Relaxed surfaces of Sc6Cu2O (P21/c)

Miller indices refer to the conventional cell with roughly a = 6.1 Å, b = 6.3 Å, c = 10.6 Å, beta = 124.4°. A slab's termination, or an adsorbate's site, needn't be the most stable one. Unless it was free, the lattice is the bulk crystal's, which may come from another functional.

A (10-4) slab (12 Cu, 6 O and 36 Sc atoms), relaxed in RPBE:
54
Lattice="6.3249 0 0 0 20.4605 0 0 0 21.6271" pbc="T T F"
Cu 3.698 2.903 7.587
Cu 5.789 13.134 7.587
Sc 0.01 3.757 7.691
Sc 3.152 13.987 7.691
Sc 5.132 7.657 7.913
Sc 4.355 17.887 7.913
Sc 5.105 0.43 8.169
Sc 1.91 8.331 8.183
O 6.318 9.464 8.167
Sc 4.382 10.66 8.169
Sc 1.252 18.562 8.183
O 3.169 19.695 8.167
Sc 2.052 1.1 8.579
Sc 3.01 5.253 8.644
Sc 1.111 11.33 8.579
Sc 0.153 15.483 8.644
Cu 0.48 5.994 9.001
Cu 2.683 16.224 9.001
Cu 3.679 8.141 10.108
Cu 5.808 18.372 10.108
Sc 4.406 2.844 10.236
Sc 5.082 13.074 10.236
Sc 6.211 9.136 10.549
Sc 3.276 19.366 10.549
Sc 1.261 3.483 10.627
Sc 1.901 13.713 10.627
O 3.162 4.714 10.814
O 0 14.944 10.814
Sc 5.064 5.945 11
Sc 4.424 16.175 11
Sc 0.114 0.292 11.078
Sc 3.049 10.522 11.078
Sc 1.919 6.584 11.391
Sc 1.243 16.814 11.391
Cu 2.646 1.286 11.519
Cu 0.517 11.516 11.519
Cu 5.845 3.434 12.626
Cu 3.642 13.664 12.626
Sc 3.315 4.175 12.983
Sc 4.273 8.328 13.048
Sc 6.172 14.405 12.983
Sc 5.214 18.558 13.048
Sc 4.415 1.096 13.444
Sc 5.073 11.327 13.444
Sc 1.22 8.998 13.458
O 3.156 10.193 13.46
Sc 1.943 19.228 13.458
O 0.007 20.424 13.46
Sc 1.193 1.771 13.714
Sc 1.97 12.001 13.714
Sc 6.315 5.671 13.936
Sc 3.173 15.901 13.936
Cu 2.627 6.524 14.04
Cu 0.535 16.755 14.04

A (10-4) slab with N added as an adsorbate (12 Cu, 1 N, 6 O and 36 Sc atoms), relaxed in RPBE with the first 28 atoms held:
55
Lattice="6.3249 0 0 0 20.4605 0 0 0 21.6271" pbc="T T F"
Cu 3.698 2.903 6.337
Cu 5.789 13.134 6.337
Sc 0.01 3.757 6.441
Sc 3.152 13.987 6.441
Sc 5.132 7.657 6.663
Sc 4.355 17.887 6.663
Sc 5.105 0.43 6.919
Sc 1.91 8.331 6.933
O 6.318 9.464 6.917
Sc 4.382 10.66 6.919
Sc 1.252 18.562 6.933
O 3.169 19.695 6.917
Sc 2.052 1.1 7.329
Sc 1.111 11.33 7.329
Sc 3.01 5.253 7.394
Sc 0.153 15.483 7.394
Cu 0.48 5.994 7.751
Cu 2.683 16.224 7.751
Cu 3.679 8.141 8.858
Cu 5.808 18.372 8.858
Sc 4.406 2.844 8.986
Sc 5.082 13.074 8.986
Sc 6.211 9.136 9.299
Sc 3.276 19.366 9.299
Sc 1.261 3.483 9.377
Sc 1.901 13.713 9.377
O 3.162 4.714 9.564
O 0 14.944 9.564
Sc 5.059 5.931 9.733
Sc 4.416 16.18 9.735
Sc 0.114 0.295 9.835
Sc 3.076 10.539 9.836
Sc 1.249 16.823 10.132
Sc 1.912 6.577 10.154
Cu 0.509 11.522 10.207
Cu 2.645 1.288 10.282
Cu 5.82 3.372 11.359
Cu 3.643 13.706 11.389
Sc 3.305 4.163 11.724
Sc 4.241 8.293 11.748
Sc 6.141 14.458 11.704
Sc 5.227 18.55 11.794
Sc 4.413 1.078 12.209
O 3.196 10.163 12.159
Sc 1.957 19.228 12.204
O 0.011 20.41 12.219
Sc 1.192 9.108 12.349
Sc 5.122 11.309 12.313
Sc 1.189 1.761 12.482
Sc 1.957 11.923 12.547
Sc 6.313 5.594 12.651
Sc 3.193 15.942 12.69
Cu 2.605 6.51 12.799
Cu 0.555 16.761 12.799
N 0.467 10.767 13.243

A (10-4) slab with N added as an adsorbate (12 Cu, 1 N, 6 O and 36 Sc atoms), relaxed in RPBE with the first 28 atoms held:
55
Lattice="6.3249 0 0 0 20.4605 0 0 0 21.6271" pbc="T T F"
Cu 3.698 2.903 6.337
Cu 5.789 13.134 6.337
Sc 0.01 3.757 6.441
Sc 3.152 13.987 6.441
Sc 5.132 7.657 6.663
Sc 4.355 17.887 6.663
Sc 5.105 0.43 6.919
Sc 1.91 8.331 6.933
O 6.318 9.464 6.917
Sc 4.382 10.66 6.919
Sc 1.252 18.562 6.933
O 3.169 19.695 6.917
Sc 2.052 1.1 7.329
Sc 1.111 11.33 7.329
Sc 3.01 5.253 7.394
Sc 0.153 15.483 7.394
Cu 0.48 5.994 7.751
Cu 2.683 16.224 7.751
Cu 3.679 8.141 8.858
Cu 5.808 18.372 8.858
Sc 4.406 2.844 8.986
Sc 5.082 13.074 8.986
Sc 6.211 9.136 9.299
Sc 3.276 19.366 9.299
Sc 1.261 3.483 9.377
Sc 1.901 13.713 9.377
O 3.162 4.714 9.564
O 0 14.944 9.564
Sc 5.057 5.945 9.749
Sc 0.119 0.278 9.846
Sc 3.049 10.525 9.843
Sc 4.429 16.198 9.784
Sc 1.915 6.572 10.147
Sc 1.24 16.8 10.134
Cu 2.683 1.292 10.286
Cu 0.512 11.515 10.29
Cu 3.676 13.53 11.339
Cu 5.874 3.562 11.353
Sc 3.34 4.148 11.732
Sc 6.178 14.347 11.717
Sc 4.26 8.309 11.798
Sc 5.108 18.608 12.039
O 0.038 0.042 12.169
Sc 1.205 8.979 12.208
O 3.145 10.156 12.232
Sc 5.07 11.279 12.228
Sc 1.931 19.222 12.24
Sc 4.379 1 12.376
Sc 1.153 1.854 12.375
Sc 1.964 11.971 12.496
Sc 3.076 15.708 12.622
Sc 6.28 5.732 12.73
Cu 0.513 16.706 12.74
Cu 2.631 6.501 12.8
N 3.675 19.683 12.988

A (10-4) slab with N added as an adsorbate (12 Cu, 1 N, 6 O and 36 Sc atoms), relaxed in RPBE with the first 28 atoms held:
55
Lattice="6.3249 0 0 0 20.4605 0 0 0 21.6271" pbc="T T F"
Cu 3.698 2.903 6.337
Cu 5.789 13.134 6.337
Sc 0.01 3.757 6.441
Sc 3.152 13.987 6.441
Sc 5.132 7.657 6.663
Sc 4.355 17.887 6.663
Sc 5.105 0.43 6.919
Sc 1.91 8.331 6.933
O 6.318 9.464 6.917
Sc 4.382 10.66 6.919
Sc 1.252 18.562 6.933
O 3.169 19.695 6.917
Sc 2.052 1.1 7.329
Sc 1.111 11.33 7.329
Sc 3.01 5.253 7.394
Sc 0.153 15.483 7.394
Cu 0.48 5.994 7.751
Cu 2.683 16.224 7.751
Cu 3.679 8.141 8.858
Cu 5.808 18.372 8.858
Sc 4.406 2.844 8.986
Sc 5.082 13.074 8.986
Sc 6.211 9.136 9.299
Sc 3.276 19.366 9.299
Sc 1.261 3.483 9.377
Sc 1.901 13.713 9.377
O 3.162 4.714 9.564
O 0 14.944 9.564
Sc 5.065 5.944 9.745
Sc 0.112 0.288 9.835
Sc 3.038 10.526 9.85
Sc 4.423 16.177 9.758
Sc 1.917 6.577 10.14
Sc 1.248 16.84 10.127
Cu 2.659 1.282 10.282
Cu 0.505 11.515 10.302
Cu 3.67 13.442 11.327
Cu 5.845 3.44 11.369
Sc 3.331 4.18 11.73
Sc 6.121 14.478 11.716
Sc 4.254 8.294 11.801
Sc 5.219 18.476 11.804
N 5.178 16.367 11.939
Sc 4.441 1.083 12.21
Sc 1.201 8.965 12.216
O 3.134 10.143 12.247
Sc 5.054 11.28 12.238
Sc 1.931 19.303 12.214
O 0.039 20.445 12.218
Sc 1.207 1.808 12.457
Sc 1.948 11.951 12.513
Sc 3.283 15.778 12.564
Sc 6.309 5.66 12.693
Cu 2.608 6.499 12.811
Cu 0.786 16.794 12.85

A (10-4) slab (16 Cu, 8 O and 48 Sc atoms), relaxed in r2SCAN:
72
Lattice="6.2117 0 0 0 20.1584 0 0 0 24.1436" pbc="T T F"
Sc 6.187 3.569 7.645
Sc 3.131 13.648 7.645
Cu 3.556 2.742 7.773
Cu 5.762 12.821 7.773
Sc 4.925 7.514 7.916
Sc 4.392 17.594 7.916
Sc 1.784 8.031 8.097
Sc 1.322 18.11 8.097
Sc 4.96 0.464 8.228
O 6.199 9.282 8.2
Sc 4.357 10.543 8.228
O 3.119 19.361 8.2
Sc 2.956 5.082 8.497
Sc 0.15 15.161 8.497
Sc 1.924 0.989 8.573
Sc 1.182 11.069 8.573
Cu 0.328 5.775 8.902
Cu 2.778 15.854 8.902
Cu 3.434 8.21 10.078
Cu 5.884 18.29 10.078
Sc 4.413 2.885 10.338
Sc 4.905 12.964 10.338
Sc 6.095 8.954 10.433
Sc 3.223 19.034 10.433
Sc 1.337 3.347 10.593
Sc 1.769 13.426 10.593
O 3.114 4.683 10.75
O 6.204 14.762 10.75
Sc 4.87 5.996 10.874
Sc 4.448 16.075 10.874
Sc 1.81 6.434 11.09
Sc 1.296 16.513 11.09
Sc 0.12 0.388 11.175
Sc 2.986 10.467 11.175
Cu 2.776 1.163 11.496
Cu 0.33 11.242 11.496
Cu 5.882 3.486 12.648
Cu 3.436 13.565 12.648
Sc 3.226 4.261 12.968
Sc 6.092 14.341 12.968
Sc 4.402 8.294 13.053
Sc 4.916 18.373 13.053
Sc 1.342 8.732 13.27
Sc 1.764 18.811 13.27
O 3.098 10.045 13.393
O 0.008 20.124 13.393
Sc 4.443 1.302 13.551
Sc 4.875 11.381 13.551
Sc 0.117 5.774 13.711
Sc 2.989 15.853 13.711
Sc 1.307 1.764 13.805
Sc 1.799 11.843 13.805
Cu 2.778 6.518 14.065
Cu 0.328 16.597 14.065
Cu 5.884 8.953 15.242
Cu 3.434 19.032 15.242
Sc 5.03 3.659 15.57
Sc 3.255 9.646 15.646
Sc 4.288 13.739 15.57
Sc 6.062 19.726 15.646
Sc 1.854 4.185 15.916
O 0.013 5.446 15.944
Sc 1.252 14.264 15.916
O 3.093 15.526 15.944
Sc 4.428 6.697 16.047
Sc 4.889 16.776 16.047
Sc 1.286 7.214 16.227
Sc 1.819 17.293 16.227
Cu 0.45 1.907 16.371
Cu 2.656 11.986 16.371
Sc 3.081 1.08 16.499
Sc 0.025 11.159 16.499

A (10-4) slab with H added as an adsorbate (16 Cu, 1 H, 8 O and 48 Sc atoms), relaxed in r2SCAN with the first 36 atoms held:
73
Lattice="6.2117 0 0 0 20.1584 0 0 0 24.1436" pbc="T T F"
Sc 6.187 3.569 6.395
Sc 3.131 13.648 6.395
Cu 3.556 2.742 6.523
Cu 5.762 12.821 6.523
Sc 4.925 7.514 6.666
Sc 4.392 17.594 6.666
Sc 1.784 8.031 6.847
Sc 1.322 18.11 6.847
O 6.199 9.282 6.95
O 3.119 19.361 6.95
Sc 4.96 0.464 6.978
Sc 4.357 10.543 6.978
Sc 2.956 5.082 7.247
Sc 0.15 15.161 7.247
Sc 1.924 0.989 7.323
Sc 1.182 11.069 7.323
Cu 0.328 5.775 7.652
Cu 2.778 15.854 7.652
Cu 3.434 8.21 8.828
Cu 5.884 18.29 8.828
Sc 4.413 2.885 9.088
Sc 4.905 12.964 9.088
Sc 6.095 8.954 9.183
Sc 3.223 19.034 9.183
Sc 1.337 3.347 9.343
Sc 1.769 13.426 9.343
O 3.114 4.683 9.5
O 6.204 14.762 9.5
Sc 4.87 5.996 9.624
Sc 4.448 16.075 9.624
Sc 1.81 6.434 9.84
Sc 1.296 16.513 9.84
Sc 0.12 0.388 9.925
Sc 2.986 10.467 9.925
Cu 2.776 1.163 10.246
Cu 0.33 11.242 10.246
Cu 5.883 3.488 11.395
Cu 3.428 13.579 11.41
Sc 3.226 4.263 11.718
Sc 6.113 14.329 11.694
Sc 4.417 8.305 11.811
Sc 4.894 18.386 11.818
Sc 1.354 8.721 12.014
Sc 1.74 18.808 12.018
O 3.102 10.044 12.14
O 6.208 20.132 12.155
Sc 4.441 1.314 12.295
Sc 4.856 11.405 12.33
Sc 0.12 5.773 12.458
Sc 1.783 11.82 12.528
Sc 3.007 15.871 12.456
Sc 1.31 1.765 12.556
Cu 2.79 6.519 12.811
Cu 0.251 16.568 12.831
Cu 5.911 8.982 13.992
Cu 3.374 19.058 14.002
Sc 5.032 3.672 14.323
Sc 4.428 13.855 14.34
Sc 3.238 9.64 14.404
Sc 6.066 19.724 14.4
Sc 1.362 14.217 14.636
Sc 1.855 4.186 14.67
O 0.018 5.454 14.692
O 3.115 15.571 14.7
Sc 4.437 6.717 14.791
Sc 4.822 16.918 14.841
Sc 1.725 17.265 14.922
Sc 1.297 7.216 14.97
Cu 2.82 12.017 15.02
Cu 0.436 1.908 15.112
Sc 3.1 1.112 15.237
Sc 0.068 11.191 15.239
H 0.045 18.123 15.725
